Relaxed surfaces of Hf2Si3Ge (Amm2)

Miller indices refer to the conventional cell with roughly a = 3.7 Å, b = 3.7 Å, c = 14.7 Å. A slab's termination, or an adsorbate's site, needn't be the most stable one. Unless it was free, the lattice is the bulk crystal's, which may come from another functional.

A (102) slab (5 Ge, 10 Hf and 15 Si atoms), relaxed in r2SCAN with the first 14 atoms held:
30
Lattice="3.6926 0 0 1.8463 8.2086 0 0 0 30.4613" pbc="T T F"
Hf 1.846 6.293 11.809
Hf 1.846 2.736 12.083
Si 3.693 8.205 12.765
Si 3.693 4.795 13.112
Si 3.693 2.599 14.066
Ge 1.846 7.394 14.411
Hf 1.846 4.652 15.092
Hf 1.846 1.095 15.366
Si 3.693 6.564 16.048
Si 3.693 3.154 16.395
Si 3.693 0.958 17.349
Ge 1.846 5.753 17.694
Hf 1.846 3.011 18.375
Hf 3.693 7.663 18.649
Si 3.693 6.165 7.526
Ge 3.693 2.392 7.735
Hf 1.846 7.924 8.594
Hf 1.846 4.47 8.793
Si 1.846 1.718 9.33
Si 3.693 6.367 9.84
Si 3.693 4.164 10.738
Ge 3.693 0.829 11.118
Si 3.693 4.916 19.336
Si 3.693 1.582 19.72
Si 1.846 7.597 20.62
Ge 1.846 4.056 21.093
Hf 1.846 1.283 21.679
Hf 3.693 6.041 21.854
Si 3.693 3.352 22.658
Si 1.846 7.79 22.935

A (113) slab (5 Ge, 10 Hf and 15 Si atoms), relaxed in r2SCAN with the first 6 atoms held:
30
Lattice="5.2065 0 0 1.278 8.3161 0 0 0 24.6206" pbc="T T F"
Si 3.944 4.107 12.097
Hf 5.254 1.464 12.165
Ge 2.635 7.283 12.312
Si 5.238 7.274 12.307
Si 2.65 2.138 12.524
Hf 1.341 4.776 12.452
Si 3.941 6.464 7.301
Ge 1.343 1.381 7.558
Si 3.98 1.385 7.655
Hf 5.165 3.93 7.742
Si 2.558 4.63 7.719
Hf 1.321 7.16 7.938
Si 1.339 5.257 9.785
Si 1.34 0.213 9.937
Hf 2.639 2.723 9.857
Ge 3.941 0.197 9.966
Hf 3.908 5.983 10.117
Si 5.242 3.323 10.254
Si 1.35 2.918 14.365
Hf 2.678 0.257 14.498
Si 2.65 6.027 14.679
Ge 5.251 6.045 14.654
Si 5.248 0.986 14.832
Hf 3.951 3.518 14.767
Hf 1.359 7.398 16.678
Si 4.035 1.615 16.9
Hf 1.419 2.312 16.875
Si 5.32 4.841 16.971
Ge 2.679 4.885 17.053
Si 3.941 8.093 17.316

A (001) slab (2 Ge, 4 Hf and 6 Si atoms), relaxed in r2SCAN with the first 4 atoms held:
12
Lattice="3.6704 0 0 0 3.6926 0 0 0 27.5493" pbc="T T F"
Ge 1.835 0 12.707
Si 0 1.846 12.697
Hf 1.835 1.846 14.842
Si 0 0 15.606
Hf 1.835 0 7.728
Si 0 1.846 7.841
Si 1.835 1.846 9.71
Hf 0 0 10.565
Si 1.835 0 17.217
Hf 0 1.846 17.804
Si 0 0 19.914
Ge 1.835 1.846 20.291
